Relaxed structures from a DFT study of the Σ15 (5-12)[11-2] symmetric tilt grain boundary in fluorite CoSi2

They can include metastable forms and reference structures, such as a clean host or a free molecule. Learned potentials proposed many of the starting structures, and made any amorphous part.

One form of the boundary (50 Co and 100 Si atoms), relaxed in r2SCAN:
150
Lattice="6.5102 0 0 0 11.8859 0 0 0 24.8216" pbc="T T T"
Si 0.987 4.221 0.035
Co 4.227 7.14 0.016
Si 6.401 1.868 0.475
Si 6.399 7.714 0.484
Co 3.131 10.77 0.488
Si 5.314 5.37 1.027
Si 5.316 11.336 0.963
Co 2.054 2.441 1.088
Si 4.217 8.972 1.426
Si 4.245 3.046 1.482
Co 0.967 5.976 1.564
Si 3.123 6.587 1.92
Co 6.392 9.5 1.89
Si 3.114 0.614 1.999
Co 5.349 1.258 2.412
Si 2.029 10.139 2.353
Si 2.042 4.201 2.579
Si 0.979 1.828 3.007
Co 4.224 4.794 2.998
Si 0.963 7.762 2.999
Si 6.442 11.331 3.278
Co 3.132 8.486 3.413
Si 6.442 5.388 3.512
Si 5.378 8.905 3.817
Si 5.292 2.981 3.963
Co 2.074 11.731 4.039
Si 4.317 6.674 4.104
Si 4.292 0.564 4.224
Co 0.953 3.653 4.617
Si 3.261 4.137 5.091
Co 6.491 7.132 5.236
Co 5.608 10.611 5.23
Si 2.058 1.822 5.258
Si 2.219 7.719 5.267
Si 3.336 10.057 5.431
Co 4.198 2.183 5.887
Si 4.43 6.508 6.34
Si 6.152 3.033 6.433
Si 4.623 0.134 6.51
Si 5.52 8.84 6.635
Co 2.4 0.063 6.661
Si 0.129 5.34 6.806
Co 3.307 8.29 7.137
Si 0.286 11.223 7.121
Co 4.392 4.523 7.331
Si 1.125 7.685 7.509
Si 1.281 1.696 7.726
Co 5.603 1.294 8.041
Si 2.335 4.065 8.114
Si 2.326 10.082 8.108
Co 0.129 9.453 8.542
Si 3.349 6.451 8.557
Si 3.422 0.569 8.676
Co 1.152 5.827 8.823
Si 4.459 2.961 9.063
Si 4.461 8.881 9.059
Si 5.504 5.259 9.398
Si 5.578 11.273 9.502
Co 2.311 2.345 9.585
Si 0.117 7.631 9.969
Si 0.127 1.753 10.057
Co 3.409 10.654 10.051
Co 4.454 7.038 10.449
Si 1.192 4.149 10.482
Si 1.227 10.034 10.498
Si 2.251 6.469 10.902
Si 2.279 0.525 11.004
Co 5.54 3.564 10.971
Co 0.111 11.822 11.449
Si 3.386 2.946 11.494
Si 3.389 8.838 11.496
Co 1.196 8.228 11.914
Si 4.473 5.328 11.975
Si 4.476 11.207 11.99
Si 5.538 1.742 12.394
Co 2.283 4.746 12.427
Si 5.524 7.664 12.446
Co 3.379 1.116 12.899
Si 0.111 4.172 12.895
Si 0.109 10.018 12.886
Si 1.194 0.55 13.374
Si 1.196 6.516 13.438
Co 4.456 9.445 13.499
Si 2.294 2.914 13.837
Si 2.265 8.839 13.893
Co 5.544 5.91 13.974
Co 0.118 2.386 14.301
Si 3.387 5.299 14.33
Si 3.396 11.272 14.41
Si 4.481 1.747 14.763
Co 1.161 10.628 14.823
Si 4.468 7.685 14.99
Si 5.547 4.124 15.409
Co 2.286 7.092 15.409
Si 5.532 10.058 15.418
Si 0.069 0.554 15.689
Co 3.378 3.4 15.824
Si 0.068 6.498 15.923
Si 1.132 2.98 16.228
Si 1.219 8.905 16.374
Co 4.436 0.155 16.45
Si 2.193 5.212 16.515
Si 2.218 11.321 16.635
Co 5.557 8.233 17.028
Si 3.25 7.749 17.501
Co 0.902 1.275 17.641
Co 0.02 4.754 17.647
Si 4.292 4.167 17.678
Si 4.452 10.064 17.669
Si 3.174 1.829 17.842
Co 2.312 9.702 18.298
Si 2.08 5.378 18.75
Si 0.358 8.852 18.843
Si 1.887 11.752 18.921
Si 0.99 3.046 19.046
Co 4.11 11.823 19.072
Si 6.381 6.546 19.216
Si 6.224 0.663 19.532
Co 3.204 3.595 19.548
Co 2.119 7.363 19.742
Si 5.385 4.201 19.92
Si 5.229 10.19 20.137
Si 4.184 1.804 20.519
Si 4.175 7.821 20.525
Co 0.907 10.592 20.452
Co 6.382 2.433 20.953
Si 3.162 5.435 20.968
Si 3.088 11.317 21.087
Co 5.358 6.059 21.234
Si 2.049 3.004 21.47
Si 2.051 8.925 21.474
Si 1.006 6.627 21.809
Si 0.932 0.613 21.913
Co 4.2 9.541 21.995
Si 6.393 4.255 22.38
Co 3.102 1.232 22.462
Si 6.383 10.133 22.468
Si 5.283 1.852 22.909
Co 2.056 4.848 22.86
Si 5.318 7.737 22.893
Si 4.259 5.417 23.312
Co 0.971 8.322 23.382
Si 4.231 11.361 23.415
Co 6.4 0.064 23.86
Si 3.121 3.048 23.907
Si 3.124 8.94 23.905
Co 5.314 3.658 24.325
Si 2.034 0.679 24.401
Si 2.037 6.558 24.386
Si 0.972 10.144 24.805

One form of the boundary (50 Co and 100 Si atoms), relaxed in r2SCAN:
150
Lattice="6.5102 0 0 0 11.8859 0 0 0 24.7363" pbc="T T T"
Co 4.438 8.332 0.002
Co 3.367 0.064 0.478
Si 0.083 3.053 0.535
Si 0.109 8.947 0.463
Si 5.516 0.685 1
Co 2.275 3.66 0.966
Si 5.491 6.573 1.041
Si 4.449 10.151 1.423
Si 4.445 4.227 1.524
Co 1.179 7.15 1.468
Si 3.38 1.869 1.905
Si 3.353 7.733 1.939
Co 0.128 10.769 1.871
Si 2.304 11.365 2.428
Co 5.534 2.452 2.537
Si 2.257 5.382 2.499
Si 1.201 3.065 2.914
Si 1.18 8.983 2.859
Co 4.421 5.973 3.058
Si 0.109 0.619 3.347
Si 0.08 6.592 3.369
Co 3.348 9.529 3.356
Si 5.5 10.152 3.745
Co 2.363 1.324 3.864
Si 5.493 4.186 4.059
Si 4.419 7.802 4.385
Si 4.494 1.8 4.453
Co 1.154 4.764 4.497
Co 0.09 8.501 4.844
Si 3.38 11.294 4.862
Si 3.39 5.372 5.005
Si 2.372 8.913 5.319
Si 2.35 3.039 5.394
Co 5.612 11.751 5.352
Si 1.227 0.691 5.546
Si 1.283 6.698 5.518
Co 4.466 3.629 6.227
Si 0.139 4.333 6.556
Si 5.518 7.652 6.598
Co 1.883 10.685 6.591
Si 5.54 1.71 6.716
Co 3.295 7.092 6.697
Si 6.292 10.021 7.078
Si 0.944 0.442 7.809
Si 2.209 2.911 7.846
Si 1.169 6.585 7.768
Co 5.326 5.79 7.944
Si 2.089 8.902 8.006
Co 5.288 11.833 8.054
Si 3.187 5.24 8.351
Si 3.142 11.207 8.478
Co 6.386 8.207 8.578
Co 1.019 4.634 8.78
Si 4.169 7.718 8.931
Si 4.237 1.703 8.983
Co 2.098 1.224 9.452
Si 5.405 4.08 9.499
Si 5.312 10.038 9.511
Co 3.127 9.451 9.944
Si 6.394 0.523 10.031
Si 6.459 6.455 10.046
Co 4.253 5.86 10.311
Si 1.007 2.958 10.435
Si 0.987 8.856 10.493
Co 5.318 2.352 10.858
Si 2.085 5.28 10.861
Si 2.076 11.265 10.902
Si 3.159 1.744 11.43
Si 3.172 7.642 11.385
Co 6.427 10.633 11.437
Si 4.247 4.137 11.894
Co 1.022 7.042 11.921
Si 4.241 10.025 11.891
Si 5.292 0.54 12.343
Si 5.316 6.473 12.346
Co 2.072 3.554 12.37
Si 6.401 2.938 12.831
Co 3.143 11.822 12.846
Si 6.427 8.833 12.903
Co 4.235 8.226 13.334
Si 1.019 5.313 13.409
Si 0.994 11.201 13.368
Si 2.061 1.735 13.791
Co 5.331 4.736 13.836
Si 2.065 7.659 13.892
Co 6.382 1.117 14.239
Si 3.157 4.153 14.307
Si 3.13 10.017 14.273
Si 4.207 0.521 14.797
Si 4.253 6.504 14.867
Co 0.977 9.434 14.905
Si 5.33 2.903 15.227
Si 5.309 8.821 15.282
Co 2.089 5.913 15.426
Co 3.162 2.356 15.725
Si 6.43 5.293 15.737
Si 6.401 11.267 15.715
Si 1.01 1.734 16.113
Co 4.148 10.562 16.232
Si 1.018 7.7 16.427
Si 2.091 4.084 16.753
Si 2.016 10.086 16.821
Co 5.356 7.121 16.865
Si 3.13 0.592 17.23
Co 6.42 3.385 17.212
Si 3.12 6.514 17.373
Co 0.898 0.135 17.72
Si 4.138 2.973 17.687
Si 4.161 8.847 17.762
Si 5.227 5.188 17.887
Si 5.283 11.195 17.914
Co 2.044 8.257 18.595
Si 6.371 7.552 18.924
Co 4.627 1.201 18.959
Si 0.992 4.234 18.966
Co 3.215 4.794 19.065
Si 0.97 10.175 19.084
Si 0.218 1.865 19.446
Si 5.341 5.301 20.136
Si 4.301 8.975 20.214
Si 5.566 11.444 20.177
Co 1.184 6.095 20.313
Co 1.222 0.053 20.422
Si 4.421 2.984 20.374
Si 3.323 6.646 20.719
Si 3.368 0.679 20.846
Co 0.124 3.679 20.947
Co 5.492 7.252 21.148
Si 2.341 4.168 21.299
Si 2.273 10.183 21.351
Co 4.412 10.662 21.82
Si 1.198 1.848 21.879
Si 1.105 7.806 21.867
Co 3.383 2.435 22.312
Si 0.052 5.431 22.414
Si 0.116 11.363 22.399
Co 2.257 6.026 22.68
Si 5.503 8.928 22.803
Si 5.523 3.03 22.861
Si 4.425 6.606 23.229
Co 1.192 9.534 23.226
Si 4.434 0.621 23.27
Co 0.083 1.253 23.805
Si 3.338 4.244 23.753
Si 3.351 10.142 23.798
Si 2.269 1.861 24.259
Co 5.489 4.844 24.29
Si 2.263 7.749 24.262
Si 1.195 5.413 24.714
Si 1.218 11.346 24.711

One form of the boundary (50 Co and 100 Si atoms), relaxed in r2SCAN:
150
Lattice="6.5102 0 0 0 11.8859 0 0 0 24.6171" pbc="T T T"
Si 1.875 3.416 0.032
Si 1.908 9.348 0.059
Si 0.826 1.071 0.529
Co 4.043 4.018 0.539
Si 0.806 6.974 0.542
Si 6.212 4.598 1.004
Si 6.23 10.589 0.97
Co 2.963 7.553 1.076
Si 5.173 2.238 1.452
Si 5.149 8.134 1.458
Co 1.898 11.137 1.516
Si 4.08 11.791 1.864
Co 0.825 2.876 2.021
Si 4.061 5.777 2.05
Si 2.997 3.476 2.524
Co 6.254 6.336 2.481
Si 2.918 9.336 2.467
Si 1.909 1.064 2.917
Co 5.095 9.973 2.883
Si 1.918 6.966 3.018
Co 4.103 1.667 3.416
Si 0.81 10.502 3.405
Si 0.843 4.602 3.535
Si 6.295 8.208 3.727
Si 6.286 2.289 3.942
Co 3.004 5.258 4.13
Si 5.205 11.789 4.171
Si 5.264 5.787 4.478
Co 1.836 8.667 4.707
Si 4.054 9.299 4.711
Co 0.756 0.416 4.821
Si 4.198 3.379 4.951
Si 3.017 0.915 5.273
Si 3.387 7.099 5.533
Co 6.326 4.062 5.724
Co 5.543 7.769 5.734
Si 1.937 10.628 5.805
Si 2.119 4.241 5.915
Si 0.963 2.05 6.385
Co 1.498 6.368 6.38
Si 6.118 11.725 6.707
Co 3.149 2.493 6.839
Si 4.89 9.745 6.837
Si 5.803 6.027 7.079
Si 0.73 8.5 7.108
Si 5.328 2.575 7.315
Co 3.625 11.638 7.299
Co 4.676 7.85 8.015
Si 1.393 4.986 8.145
Si 1.493 10.922 8.096
Si 2.535 7.205 8.406
Co 5.797 4.365 8.496
Co 0.171 0.884 8.644
Si 2.443 1.326 8.571
Si 3.569 3.667 8.931
Si 3.597 9.663 8.931
Co 1.387 9.037 9.256
Si 4.6 0.164 9.443
Si 4.67 6.097 9.462
Co 2.526 5.474 9.946
Si 5.739 8.442 9.939
Si 5.678 2.541 9.955
Si 0.254 10.855 10.306
Co 3.49 1.924 10.46
Si 0.314 4.9 10.473
Si 1.295 1.338 10.831
Si 1.415 7.288 10.853
Co 4.628 10.252 10.86
Si 2.448 9.612 11.325
Si 2.465 3.72 11.433
Co 5.755 6.688 11.39
Si 3.535 0.129 11.867
Co 0.263 3.105 11.868
Si 3.577 6.093 11.894
Co 1.328 11.401 12.225
Si 4.635 8.47 12.34
Si 4.602 2.538 12.367
Co 2.467 7.868 12.848
Si 5.685 10.814 12.838
Si 5.704 4.912 12.851
Si 0.281 1.297 13.279
Si 0.299 7.288 13.313
Co 3.547 4.332 13.385
Co 4.613 0.749 13.824
Si 1.362 3.752 13.767
Si 1.337 9.648 13.76
Si 2.43 0.095 14.173
Co 5.685 9.01 14.33
Si 2.449 6.109 14.359
Si 3.592 2.55 14.775
Co 0.256 5.55 14.79
Si 3.513 8.41 14.833
Co 1.415 1.913 15.192
Si 4.602 10.822 15.225
Si 4.592 4.92 15.326
Si 5.7 1.384 15.713
Co 2.407 10.219 15.725
Si 5.667 7.284 15.844
Si 0.215 3.678 16.035
Si 0.224 9.597 16.251
Co 3.506 6.628 16.439
Si 1.306 0.097 16.48
Si 1.246 6.099 16.786
Si 2.456 2.587 17.02
Co 4.674 3.219 17.016
Co 5.755 11.47 17.13
Si 2.312 8.506 17.259
Si 3.493 10.971 17.581
Si 3.123 4.787 17.842
Co 0.967 4.117 18.042
Co 0.184 7.823 18.033
Si 4.573 1.257 18.113
Si 4.391 7.645 18.223
Co 5.012 5.518 18.689
Si 5.547 9.836 18.694
Si 0.392 0.161 19.016
Si 1.62 2.141 19.145
Co 3.361 9.393 19.148
Si 5.78 3.386 19.416
Si 0.707 5.859 19.388
Co 2.886 0.248 19.607
Si 1.182 9.311 19.624
Co 1.834 4.036 20.324
Si 5.017 0.964 20.404
Si 5.118 6.9 20.453
Si 3.975 4.681 20.714
Co 0.713 7.521 20.804
Si 4.067 10.56 20.879
Co 6.339 11.002 20.953
Si 2.914 2.223 21.239
Si 2.941 8.219 21.239
Co 5.123 2.849 21.565
Si 1.84 5.789 21.77
Si 1.91 11.722 21.752
Si 0.771 3.444 22.247
Co 3.984 6.412 22.255
Si 0.832 9.345 22.264
Si 6.256 1.031 22.614
Si 6.196 6.986 22.781
Co 3.02 9.962 22.768
Si 5.215 10.547 23.139
Co 1.882 1.633 23.169
Si 5.096 4.598 23.161
Si 4.062 2.274 23.633
Co 0.756 5.198 23.698
Si 4.045 8.166 23.742
Si 2.934 5.793 24.203
Co 6.247 8.781 24.176
Si 2.975 11.757 24.176
Co 5.182 0.485 24.533

One form of the boundary (52 Co and 104 Si atoms), relaxed in r2SCAN:
156
Lattice="6.5102 0 0 0 11.8859 0 0 0 25.3146" pbc="T T T"
Co 4.893 9.538 0.011
Si 1.627 0.62 0.076
Si 0.538 4.189 0.438
Co 3.78 1.234 0.521
Si 0.546 10.109 0.538
Co 2.73 4.709 0.913
Si 5.965 7.72 0.897
Si 5.972 1.754 0.997
Si 4.883 5.323 1.359
Co 1.617 8.291 1.424
Si 4.874 11.304 1.495
Si 3.778 8.95 1.926
Si 3.795 2.98 2.033
Co 0.563 11.884 2.009
Co 5.993 3.563 2.367
Si 2.674 6.508 2.365
Si 2.73 0.661 2.503
Co 4.858 7.11 2.81
Si 1.671 4.154 2.86
Si 1.626 10.059 2.919
Si 0.527 7.724 3.334
Si 0.588 1.788 3.409
Co 3.766 10.734 3.455
Si 6.004 5.389 3.682
Si 5.978 11.227 3.891
Co 2.739 2.476 4.176
Si 4.909 8.909 4.254
Si 5.053 2.957 4.355
Co 1.604 5.968 4.387
Si 3.789 6.541 4.679
Co 0.538 9.434 4.903
Si 3.804 0.56 4.951
Co 6.015 1.074 5.339
Si 2.748 10.075 5.375
Si 1.686 4.082 5.472
Si 1.766 7.779 5.711
Co 5.991 4.664 5.798
Si 1.621 1.537 5.914
Co 3.947 8.226 6.138
Si 0.549 11.162 6.341
Si 3.939 3.918 6.392
Co 2.665 5.817 6.845
Si 4.973 6.336 6.894
Si 6.108 8.734 6.964
Si 6.108 2.791 7.128
Si 4.973 0.393 7.198
Co 2.665 11.76 7.247
Si 3.939 9.861 7.7
Si 0.549 5.219 7.751
Co 3.947 2.284 7.954
Si 1.621 7.48 8.178
Co 5.991 10.607 8.294
Si 1.766 1.836 8.381
Si 1.686 10.025 8.62
Si 2.748 4.132 8.717
Co 6.015 7.017 8.753
Si 3.804 6.503 9.141
Co 0.538 3.491 9.189
Si 3.789 0.598 9.413
Co 1.604 0.025 9.705
Si 5.053 8.9 9.737
Si 4.909 2.966 9.838
Co 2.739 8.419 9.916
Si 5.978 5.284 10.201
Si 6.004 11.332 10.41
Co 3.766 4.791 10.637
Si 0.588 7.731 10.683
Si 0.527 1.781 10.758
Si 1.626 4.116 11.173
Si 1.671 10.097 11.232
Co 4.858 1.167 11.282
Si 2.73 6.604 11.589
Si 2.674 0.566 11.727
Co 5.993 9.506 11.725
Co 0.563 5.941 12.083
Si 3.795 8.923 12.059
Si 3.778 3.007 12.166
Si 4.874 5.361 12.597
Co 1.617 2.348 12.668
Si 4.883 11.266 12.733
Si 5.972 7.697 13.095
Si 5.965 1.777 13.195
Co 2.73 10.652 13.179
Si 0.546 4.166 13.554
Co 3.78 7.177 13.57
Si 0.538 10.132 13.654
Si 1.627 6.563 14.016
Co 4.893 3.595 14.081
Si 1.637 0.581 14.152
Si 2.732 2.936 14.583
Co 5.948 0.002 14.666
Si 2.715 8.906 14.691
Si 3.836 5.377 15.022
Co 0.518 8.323 15.024
Si 3.78 11.225 15.161
Co 1.652 4.776 15.467
Si 4.84 7.732 15.518
Si 4.884 1.827 15.576
Si 5.984 4.162 15.991
Co 2.745 1.152 16.112
Si 5.923 10.097 16.066
Si 0.506 6.496 16.339
Si 0.532 0.659 16.549
Co 3.771 9.41 16.833
Si 1.601 2.977 16.911
Co 4.907 5.918 17.044
Si 1.457 8.929 17.012
Si 2.722 5.345 17.336
Co 5.972 2.452 17.56
Si 2.706 11.326 17.609
Si 3.762 1.811 18.032
Co 0.495 10.812 17.997
Si 4.824 7.804 18.129
Si 4.745 4.107 18.368
Co 0.519 7.222 18.455
Si 4.889 10.349 18.572
Co 2.563 3.659 18.795
Si 5.961 0.724 18.998
Si 2.571 7.968 19.049
Co 3.845 6.069 19.503
Si 0.402 3.151 19.621
Si 1.537 5.549 19.551
Si 0.402 9.094 19.785
Co 3.845 0.126 19.904
Si 1.537 11.492 19.855
Si 2.571 2.025 20.357
Si 5.961 6.667 20.408
Co 2.563 9.602 20.611
Si 4.889 4.406 20.835
Co 0.519 1.279 20.951
Si 4.745 10.05 21.038
Si 4.824 1.861 21.277
Co 0.495 4.869 21.41
Si 3.762 7.754 21.374
Si 2.706 5.383 21.798
Co 5.972 8.395 21.846
Si 2.722 11.287 22.071
Si 1.457 2.986 22.394
Co 4.907 11.861 22.362
Si 1.601 8.92 22.495
Co 3.771 3.467 22.573
Si 0.532 6.602 22.858
Si 0.506 0.553 23.067
Si 5.923 4.155 23.341
Co 2.745 7.095 23.294
Si 5.984 10.104 23.415
Si 4.884 7.77 23.831
Si 4.84 1.789 23.889
Co 1.652 10.719 23.939
Si 3.78 5.282 24.246
Co 0.518 2.38 24.382
Si 3.836 11.32 24.385
Si 2.715 2.963 24.716
Co 5.948 5.945 24.741
Si 2.732 8.879 24.824
Si 1.637 6.524 25.255

The cleaved cell (50 Co and 100 Si atoms, net moment 0.4 μB), relaxed in r2SCAN:
150
Lattice="6.5102 0 0 0 11.8859 0 0 0 37.7363" pbc="T T F"
Si 6.476 10.106 6.793
Si 1.027 6.547 7.13
Si 0.999 0.587 7.217
Si 1.996 8.847 7.602
Co 5.353 11.845 7.577
Si 2.097 2.788 7.651
Co 5.369 5.899 7.705
Si 3.209 5.306 8.027
Co 6.362 8.245 8.018
Si 3.149 11.279 7.99
Co 1.107 4.689 8.397
Si 4.208 1.738 8.482
Si 4.242 7.71 8.456
Si 5.44 4.03 8.922
Si 5.317 10.072 9.029
Co 2.076 1.085 9.174
Co 3.155 9.412 9.429
Si 6.403 0.533 9.517
Si 6.508 6.477 9.588
Co 4.305 5.886 9.948
Si 1.026 2.937 9.988
Si 0.971 8.841 9.97
Co 5.336 2.368 10.415
Si 2.13 5.289 10.431
Si 2.081 11.158 10.476
Si 3.209 7.65 10.934
Si 3.203 1.763 10.99
Co 6.415 10.608 10.951
Si 4.275 4.14 11.443
Co 1.057 7.073 11.449
Si 4.242 10.028 11.419
Si 5.319 0.534 11.874
Co 2.092 3.564 11.918
Si 5.36 6.489 11.929
Si 6.421 2.94 12.38
Co 3.159 11.814 12.384
Si 6.442 8.84 12.457
Co 4.248 8.251 12.879
Si 0.998 11.193 12.894
Si 1.042 5.333 12.951
Si 2.08 1.735 13.337
Co 5.358 4.737 13.392
Si 2.084 7.667 13.435
Co 6.403 1.113 13.78
Si 3.179 4.162 13.849
Si 3.137 10.022 13.823
Si 4.225 0.53 14.331
Si 4.271 6.514 14.4
Co 0.992 9.438 14.45
Si 5.351 2.901 14.765
Si 5.328 8.831 14.827
Co 2.108 5.921 14.967
Co 3.18 2.361 15.271
Si 6.454 5.303 15.286
Si 6.422 11.27 15.256
Si 1.029 1.74 15.656
Co 4.166 10.574 15.771
Si 1.037 7.706 15.971
Si 2.106 4.092 16.296
Co 5.373 7.13 16.404
Si 2.036 10.091 16.36
Si 3.147 0.594 16.77
Co 6.434 3.387 16.755
Si 3.139 6.522 16.91
Si 4.152 2.986 17.23
Co 0.921 0.133 17.259
Si 4.177 8.854 17.301
Si 5.242 5.195 17.427
Si 5.306 11.198 17.454
Co 2.068 8.259 18.15
Co 4.634 1.206 18.496
Si 1.003 4.235 18.507
Si 6.388 7.565 18.467
Co 3.222 4.802 18.601
Si 0.974 10.174 18.622
Si 0.231 1.861 18.976
Si 5.351 5.307 19.674
Si 5.566 11.447 19.718
Si 4.297 8.975 19.753
Si 4.424 2.988 19.911
Co 1.193 6.092 19.863
Co 1.225 0.045 19.967
Si 3.335 6.659 20.251
Si 3.371 0.683 20.377
Co 0.133 3.672 20.483
Co 5.509 7.265 20.689
Si 2.349 4.173 20.834
Si 2.268 10.18 20.909
Si 1.198 1.839 21.422
Si 1.119 7.825 21.409
Co 4.407 10.666 21.354
Co 3.384 2.435 21.851
Si 0.074 5.443 21.927
Si 0.115 11.351 21.94
Co 2.278 6.043 22.219
Si 5.508 8.945 22.342
Si 5.539 2.999 22.391
Si 4.43 0.617 22.812
Si 4.444 6.633 22.771
Co 1.185 9.544 22.802
Si 3.348 4.247 23.28
Si 3.352 10.164 23.342
Co 0.089 1.207 23.354
Si 2.275 1.832 23.789
Co 5.507 4.847 23.773
Si 2.286 7.763 23.792
Si 1.206 5.404 24.228
Co 4.448 8.387 24.286
Si 1.194 11.327 24.326
Co 3.381 0.057 24.77
Si 0.088 3.045 24.754
Si 0.103 8.974 24.774
Co 2.273 3.63 25.223
Si 5.532 6.602 25.227
Si 5.535 0.634 25.291
Si 4.435 4.232 25.707
Co 1.192 7.16 25.707
Si 4.456 10.151 25.781
Si 3.352 1.854 26.209
Si 3.362 7.788 26.21
Co 0.134 10.727 26.34
Co 5.509 2.47 26.707
Si 2.299 5.41 26.678
Si 2.323 11.359 26.668
Si 1.199 8.877 27.149
Si 1.211 2.989 27.151
Co 4.46 6.019 27.164
Si 0.068 0.728 27.662
Si 0.115 6.6 27.672
Co 3.292 9.563 27.717
Co 2.267 1.192 28.167
Si 5.479 4.233 28.163
Si 5.463 10.109 28.27
Si 4.423 1.878 28.619
Co 1.176 4.769 28.551
Si 4.416 7.763 28.629
Co 1.269 10.743 28.78
Si 3.343 5.381 29.053
Si 3.478 11.387 29.129
Co 0.116 8.376 29.158
Co 5.573 0.111 29.607
Si 2.284 8.771 29.636
Si 2.239 3.013 29.697
Si 1.09 0.854 30.093
Co 4.411 3.659 30.136
Si 1.167 6.501 30.148
Si 0.067 4.222 30.419
Co 3.355 7.032 30.539
Si 5.484 7.468 30.845
Si 5.304 1.829 30.943

The cleaved cell (50 Co and 100 Si atoms, net moment 0.2 μB), relaxed in r2SCAN with forces of up to 0.12 eV/Å left:
150
Lattice="6.5102 0 0 0 11.8859 0 0 0 37.7363" pbc="T T F"
Si 5.244 7.921 6.942
Si 5.152 1.735 7.044
Co 2.079 10.646 7.019
Si 6.426 3.894 7.494
Co 3.228 7.142 7.471
Si 6.475 9.981 7.465
Si 1 0.486 7.927
Co 4.262 3.546 7.929
Si 1.105 6.576 7.904
Co 5.448 5.905 8.24
Si 2.082 2.938 8.326
Co 5.335 11.801 8.257
Si 2.088 8.866 8.389
Si 3.106 5.307 8.763
Co 6.405 8.207 8.938
Si 3.191 11.231 8.867
Co 0.937 4.726 9.349
Si 4.236 1.719 9.353
Si 4.216 7.762 9.375
Co 2.063 1.161 9.802
Si 5.335 10.056 9.823
Si 5.33 4.023 9.867
Si 6.4 0.519 10.262
Si 6.488 6.499 10.412
Co 3.153 9.486 10.351
Co 4.305 5.88 10.684
Si 1.01 2.935 10.792
Si 1.01 8.856 10.824
Si 2.127 5.31 11.246
Co 5.341 2.287 11.273
Si 2.072 11.272 11.268
Co 6.431 10.638 11.748
Si 3.16 1.746 11.761
Si 3.199 7.654 11.759
Si 4.277 4.118 12.24
Co 1.063 7.073 12.296
Si 4.264 10.056 12.265
Si 5.315 0.513 12.713
Co 2.101 3.559 12.719
Si 5.357 6.492 12.715
Si 6.43 2.945 13.201
Co 3.149 11.837 13.204
Si 6.451 8.856 13.261
Co 4.266 8.251 13.693
Si 1.001 11.203 13.703
Si 1.039 5.32 13.759
Si 2.078 1.744 14.148
Co 5.349 4.746 14.191
Si 2.095 7.678 14.258
Co 6.408 1.117 14.606
Si 3.148 10.032 14.63
Si 3.179 4.162 14.661
Si 4.228 0.533 15.149
Si 4.275 6.519 15.215
Co 0.998 9.448 15.261
Si 5.353 2.91 15.575
Si 5.337 8.83 15.644
Co 2.106 5.919 15.772
Co 3.184 2.368 16.077
Si 6.451 5.299 16.091
Si 6.427 11.273 16.075
Si 1.037 1.744 16.474
Co 4.172 10.571 16.584
Si 1.036 7.713 16.779
Si 2.11 4.094 17.111
Co 5.374 7.126 17.215
Si 2.038 10.096 17.173
Si 3.149 0.599 17.581
Co 6.437 3.389 17.564
Si 3.138 6.52 17.719
Si 4.155 2.98 18.044
Co 0.921 0.144 18.077
Si 4.18 8.854 18.114
Si 5.245 5.194 18.241
Si 5.304 11.206 18.267
Co 2.06 8.264 18.941
Co 4.629 1.204 19.318
Si 1.002 4.234 19.321
Si 6.385 7.56 19.279
Co 3.222 4.797 19.41
Si 0.982 10.181 19.434
Si 0.225 1.864 19.796
Si 5.349 5.303 20.491
Si 5.571 11.443 20.533
Si 4.303 8.974 20.569
Si 4.426 2.99 20.729
Co 1.19 6.094 20.665
Co 1.228 0.052 20.779
Si 3.331 6.653 21.07
Si 3.373 0.68 21.203
Co 0.131 3.676 21.3
Co 5.503 7.255 21.508
Si 2.348 4.171 21.65
Si 2.28 10.188 21.713
Si 1.207 1.847 22.234
Si 1.112 7.809 22.222
Co 4.418 10.665 22.177
Co 3.389 2.44 22.665
Si 0.065 5.434 22.763
Si 0.123 11.362 22.757
Co 2.268 6.033 23.026
Si 5.532 3.025 23.216
Si 5.508 8.934 23.161
Si 4.443 0.625 23.624
Si 4.431 6.613 23.585
Co 1.193 9.532 23.582
Si 3.35 4.248 24.109
Co 0.097 1.246 24.159
Si 3.354 10.137 24.15
Si 2.283 1.859 24.612
Co 5.505 4.853 24.638
Si 2.277 7.754 24.617
Si 1.211 5.427 25.058
Co 4.445 8.346 25.108
Si 1.203 11.332 25.093
Co 3.375 0.049 25.558
Si 0.098 3.049 25.598
Si 0.115 8.947 25.558
Si 5.528 0.653 26.088
Co 2.285 3.669 26.057
Si 5.54 6.601 26.1
Si 4.457 4.219 26.585
Co 1.214 7.174 26.567
Si 4.458 10.15 26.553
Si 3.394 1.86 26.986
Co 0.112 10.731 27.017
Si 3.392 7.756 27.064
Si 2.294 11.284 27.473
Co 5.544 2.448 27.567
Si 2.266 5.394 27.56
Si 1.211 3.037 27.986
Si 1.151 8.959 28.016
Co 4.473 5.972 28.059
Si 0.083 0.614 28.493
Si 0.115 6.602 28.49
Co 3.354 9.542 28.481
Co 2.265 1.191 28.805
Si 5.524 10.18 28.968
Si 5.59 4.188 29.055
Si 4.409 1.816 29.477
Co 1.237 4.779 29.586
Si 4.43 7.78 29.565
Si 3.312 5.494 29.864
Co 0.081 8.389 29.982
Si 3.296 11.359 30.024
Si 2.221 2.867 30.336
Si 2.221 8.957 30.286
Co 5.508 0.049 30.385
Si 1.196 0.651 30.795
Si 1.058 6.613 30.793
